Relaxed structures: P63/m Si3N4(10-10) on P63/mmc K3As(0001)

4 cells of Si3N4(10-10) on 3 of K3As(0001), with [0001] along [11-20]; the film is strained by −0.9% and −1.6% in the plane and +1.0% along its normal. The learned potential PET-MAD placed the film on the substrate, for up to three pairs of terminations. DFT then relaxed up to 6 Å on each side of the interface, with the rest of the substrate held and the rest of the film rigid, and the same atoms of each slab alone.

The interface (15 As, 45 K, 96 N and 72 Si atoms), relaxed in r2SCAN+rVV10:
228
Lattice="5.7547 0 0 -2.8774 14.9513 0 0 0 57.6" pbc="T T F"
K 0.006 3.327 6.83
K 2.884 8.311 6.83
K 0.006 13.295 6.83
K 0.006 0.001 8.588
As 2.871 1.655 8.583
K 2.884 4.985 8.588
As -0.006 6.639 8.583
K 0.006 9.969 8.588
As 2.871 11.622 8.583
K -0.001 3.322 10.329
K 2.876 8.306 10.329
K -0.001 13.289 10.329
K 2.877 1.661 12.013
K 0 6.645 12.013
K 2.877 11.629 12.013
K 0 0 13.722
As 0 3.322 13.722
K 2.877 4.984 13.722
As 2.877 8.306 13.722
K 0 9.967 13.722
As 0 13.29 13.722
K 2.877 1.661 15.431
K 0 6.645 15.431
K 2.877 11.629 15.431
K 0 3.322 17.098
K 2.877 8.306 17.098
K 0 13.29 17.098
K 0 0 18.807
As 2.877 1.661 18.807
K 2.877 4.984 18.807
As 0 6.645 18.807
K 0 9.967 18.807
As 2.877 11.629 18.807
K 0 3.322 20.516
K 2.877 8.306 20.516
K 0 13.29 20.516
K 2.877 1.661 22.183
K 0 6.645 22.183
K 2.877 11.629 22.183
K 0 0 23.892
As 0 3.322 23.892
K 2.877 4.984 23.892
As 2.877 8.306 23.892
K 0 9.967 23.892
As 0 13.29 23.892
K 2.877 1.661 25.601
K 0 6.645 25.601
K 2.877 11.629 25.601
K -0.06 13.594 27.489
K -0.076 10.38 28.081
K -0.068 1.045 28.306
K 2.802 8.315 28.4
As 2.8 12.164 28.511
As 2.774 0.976 30.115
As -0.101 7.87 30.19
K -0.125 12.414 30.916
K 2.762 14.134 30.924
K 2.749 5.543 31.003
K -0.131 3.434 31.117
K 2.748 10.447 31.087
Si 2.754 0.947 32.447
Si -0.124 8.309 32.472
N -1.528 9.219 33.049
N 1.339 1.762 33.084
N 4.164 1.763 33.088
N 1.319 4.538 33.094
N 4.18 4.537 33.096
N 1.276 9.219 33.054
N -1.612 12.006 33.082
N 1.359 12.005 33.083
N -0.127 14.367 33.33
N -0.128 6.919 33.508
N 2.75 6.929 33.609
Si 2.751 8.606 33.627
N 2.751 14.434 33.621
Si -0.125 1.167 33.682
Si 1.277 5.992 33.884
Si 4.222 5.992 33.885
Si -1.541 13.471 33.854
Si 1.287 13.471 33.854
Si -1.493 10.67 34.033
Si 1.24 10.67 34.035
Si 1.395 3.217 34.058
Si 4.107 3.217 34.06
N -0.126 2.694 34.979
N 2.751 10.149 34.959
N 2.75 3.043 35.125
N -0.127 10.527 35.099
N 1.298 5.728 35.606
N 4.201 5.728 35.606
N -1.553 13.238 35.582
N 1.297 13.238 35.582
Si -0.128 5.667 36.537
Si 2.749 5.652 36.519
Si -0.128 13.136 36.527
Si 2.749 13.154 36.501
Si -0.127 2.671 36.796
Si 2.75 2.723 36.812
Si 2.75 10.143 36.779
Si -0.128 10.201 36.795
N -1.559 9.337 37.247
N 1.303 9.337 37.246
N 1.316 1.86 37.255
N 4.183 1.86 37.254
N -0.129 4.244 37.505
N 2.749 4.275 37.546
N 2.749 11.731 37.481
N -0.128 11.751 37.54
N -0.128 6.994 37.616
N 2.749 7.008 37.583
N -0.128 14.475 37.603
N 2.749 14.478 37.591
Si 1.31 0.332 38.06
Si 4.188 0.332 38.06
Si 1.31 7.807 38.06
Si 4.188 7.807 38.06
Si -0.129 4.502 39.238
Si 2.749 4.502 39.238
Si -0.129 11.978 39.238
Si 2.749 11.978 39.238
N 1.311 0.543 39.773
N 4.188 0.543 39.773
N 1.31 5.296 39.751
N 4.188 5.296 39.751
N 1.311 8.019 39.773
N 4.188 8.019 39.773
N -1.567 12.771 39.751
N 1.31 12.771 39.751
N -0.129 2.941 39.967
N 2.749 2.941 39.967
N -0.129 10.417 39.967
N 2.749 10.417 39.967
Si 1.31 2.124 40.442
Si 4.187 2.124 40.442
Si -1.568 9.6 40.442
Si 1.31 9.6 40.442
Si 1.309 6.651 40.815
Si 4.186 6.651 40.815
Si -1.568 14.127 40.815
Si 1.309 14.127 40.815
N -0.13 6.61 41.773
N 2.748 6.61 41.773
N -0.13 14.085 41.773
N 2.747 14.085 41.773
N 1.309 1.966 42.167
N 4.187 1.966 42.167
N -1.568 9.441 42.167
N 1.309 9.441 42.167
Si -0.129 1.92 43.125
Si 2.748 1.92 43.125
Si -0.129 9.395 43.125
Si 2.748 9.395 43.125
Si -0.13 6.447 43.498
Si 2.747 6.447 43.498
Si -0.13 13.923 43.498
Si 2.747 13.923 43.498
N 1.308 5.628 43.969
N 4.186 5.628 43.969
N -1.569 13.103 43.969
N 1.308 13.103 43.969
N 2.747 0.552 44.168
N 5.625 0.552 44.168
N -0.128 3.275 44.193
N 2.749 3.275 44.193
N -0.13 8.028 44.168
N 2.747 8.028 44.168
N -0.129 10.751 44.193
N 2.749 10.751 44.193
Si 1.31 4.07 44.704
Si 4.188 4.07 44.704
Si -1.567 11.545 44.704
Si 1.31 11.545 44.704
Si -0.129 0.764 45.882
Si 2.748 0.764 45.882
Si -0.129 8.24 45.882
Si 2.749 8.24 45.882
N 1.31 1.56 46.373
N 4.187 1.56 46.373
N 1.31 4.296 46.426
N 4.188 4.296 46.426
N -1.567 9.036 46.373
N 1.31 9.036 46.373
N -1.567 11.771 46.426
N 1.311 11.771 46.426
N -0.13 6.697 46.645
N 2.747 6.697 46.645
N -0.13 14.173 46.645
N 2.747 14.173 46.645
Si 1.309 5.876 47.105
Si 4.186 5.876 47.105
Si -1.569 13.352 47.105
Si 1.309 13.352 47.105
Si 1.31 2.904 47.436
Si 4.187 2.904 47.436
Si -1.568 10.38 47.436
Si 1.31 10.38 47.436
N -0.129 2.829 48.383
N 2.748 2.829 48.383
N -0.129 10.305 48.383
N 2.748 10.305 48.383
N 1.309 5.75 48.848
N 4.187 5.75 48.848
N -1.568 13.226 48.848
N 1.309 13.226 48.848
Si -0.129 5.438 49.81
Si 2.748 5.438 49.81
Si -0.129 12.914 49.81
Si 2.748 12.914 49.81
Si -0.13 2.775 50.131
Si 2.747 2.775 50.131
Si -0.13 10.251 50.131
Si 2.747 10.251 50.131
N 1.309 1.843 50.532
N 4.186 1.843 50.532
N -1.569 9.319 50.532
N 1.309 9.319 50.532
Si 1.311 0.24 50.736
Si 4.188 0.24 50.736
Si 1.311 7.716 50.736
Si 4.188 7.716 50.736
N -0.134 4.214 50.868
N 2.744 4.214 50.868
N -0.128 6.923 50.851
N 2.75 6.923 50.851
N -0.133 11.69 50.868
N 2.744 11.69 50.868
N -0.128 14.399 50.851
N 2.75 14.399 50.851

The strained slab of P63/m Si3N4(10-10) alone (96 N and 72 Si atoms), relaxed in r2SCAN+rVV10:
168
Lattice="5.7547 0 0 -2.8774 14.9513 0 0 0 32" pbc="T T F"
N 1.303 1.792 7.054
N 4.16 1.792 7.054
N 1.299 4.566 7.129
N 4.164 4.566 7.129
N -1.575 9.267 7.053
N 1.283 9.267 7.053
N -1.617 12.041 7.132
N 1.325 12.042 7.132
Si 2.731 0.986 7.165
Si -0.146 8.464 7.168
N -0.146 6.902 7.611
N -0.146 14.374 7.605
Si -0.146 1.169 7.667
N 2.732 6.982 7.735
Si 2.732 8.642 7.668
N 2.731 14.461 7.736
Si 1.307 5.968 7.934
Si 4.156 5.968 7.934
Si -1.602 13.444 7.935
Si 1.31 13.444 7.935
Si 1.349 3.269 8.066
Si 4.113 3.269 8.066
Si -1.533 10.744 8.066
Si 1.241 10.744 8.066
N -0.146 2.658 8.99
N 2.731 10.126 8.993
N 2.731 2.943 9.116
N -0.146 10.423 9.112
N 1.284 5.704 9.667
N 4.179 5.704 9.667
N -1.58 13.183 9.668
N 1.288 13.183 9.668
Si -0.146 5.621 10.588
Si 2.732 5.618 10.581
Si -0.146 13.09 10.589
Si 2.732 13.103 10.58
Si -0.146 2.623 10.822
Si 2.731 2.672 10.831
Si -0.146 10.148 10.829
Si 2.731 10.097 10.823
N 1.297 1.806 11.277
N 4.165 1.806 11.277
N -1.578 9.282 11.277
N 1.286 9.282 11.277
N -0.146 4.192 11.549
N 2.731 11.672 11.544
N 2.731 4.221 11.584
N -0.146 11.692 11.588
N -0.146 6.945 11.674
N 2.732 6.959 11.652
N -0.146 14.427 11.665
N 2.732 14.428 11.663
Si 1.293 0.285 12.109
Si 4.17 0.285 12.109
Si 1.293 7.761 12.109
Si 4.17 7.761 12.109
Si -0.146 4.456 13.287
Si 2.731 4.456 13.287
Si -0.146 11.932 13.287
Si 2.731 11.932 13.287
N 1.293 0.497 13.823
N 4.17 0.497 13.823
N 1.293 5.249 13.8
N 4.17 5.249 13.8
N 1.293 7.973 13.823
N 4.17 7.973 13.823
N -1.585 12.725 13.8
N 1.293 12.725 13.8
N -0.146 2.895 14.016
N 2.731 2.895 14.016
N -0.146 10.371 14.016
N 2.731 10.371 14.016
Si 1.292 2.078 14.491
Si 4.17 2.078 14.491
Si -1.585 9.554 14.491
Si 1.292 9.554 14.491
Si 1.291 6.605 14.865
Si 4.169 6.605 14.865
Si -1.586 14.081 14.865
Si 1.291 14.081 14.865
N -0.148 6.563 15.823
N 2.73 6.563 15.823
N -0.147 14.039 15.823
N 2.73 14.039 15.823
N 1.292 1.92 16.217
N 4.169 1.92 16.217
N -1.586 9.395 16.217
N 1.292 9.395 16.217
Si -0.147 1.873 17.175
Si 2.731 1.873 17.175
Si -0.147 9.349 17.175
Si 2.731 9.349 17.175
Si -0.148 6.401 17.547
Si 2.73 6.401 17.547
Si -0.148 13.876 17.547
Si 2.73 13.876 17.547
N 1.291 5.582 18.019
N 4.168 5.582 18.019
N -1.587 13.057 18.019
N 1.291 13.057 18.019
N 2.73 0.506 18.218
N 5.607 0.506 18.218
N -0.146 3.229 18.242
N 2.731 3.229 18.242
N -0.148 7.981 18.218
N 2.73 7.981 18.218
N -0.146 10.704 18.242
N 2.731 10.704 18.242
Si 1.293 4.023 18.753
Si 4.17 4.023 18.753
Si -1.584 11.499 18.753
Si 1.293 11.499 18.753
Si 2.731 0.718 19.932
Si 5.608 0.718 19.932
Si -0.146 8.194 19.932
Si 2.731 8.194 19.932
N 1.292 1.514 20.422
N 4.17 1.514 20.422
N -1.585 8.99 20.422
N 1.292 8.99 20.422
N 1.293 4.25 20.476
N 4.17 4.25 20.476
N -1.584 11.725 20.476
N 1.293 11.725 20.476
N -0.148 6.651 20.695
N 2.73 6.651 20.695
N -0.148 14.126 20.695
N 2.73 14.126 20.695
Si 1.291 5.83 21.155
Si 4.168 5.83 21.155
Si -1.586 13.306 21.155
Si 1.291 13.306 21.155
Si 1.292 2.858 21.485
Si 4.17 2.858 21.485
Si -1.585 10.334 21.485
Si 1.292 10.334 21.485
N -0.147 2.783 22.432
N 2.731 2.783 22.432
N -0.147 10.259 22.432
N 2.731 10.259 22.432
N 1.292 5.704 22.898
N 4.169 5.704 22.898
N -1.586 13.18 22.898
N 1.292 13.18 22.898
Si -0.147 5.392 23.86
Si 2.731 5.392 23.86
Si -0.147 12.867 23.86
Si 2.731 12.867 23.86
Si -0.148 2.729 24.181
Si 2.73 2.729 24.181
Si -0.148 10.204 24.181
Si 2.73 10.204 24.181
N 1.291 1.797 24.581
N 4.168 1.797 24.581
N -1.586 9.273 24.581
N 1.291 9.273 24.581
Si 1.293 0.194 24.785
Si 4.171 0.194 24.785
Si 1.293 7.67 24.785
Si 4.171 7.67 24.785
N -0.151 4.168 24.918
N 2.726 4.168 24.918
N -0.145 6.877 24.9
N 2.732 6.877 24.9
N -0.151 11.643 24.918
N 2.726 11.643 24.918
N -0.145 14.353 24.9
N 2.732 14.353 24.9
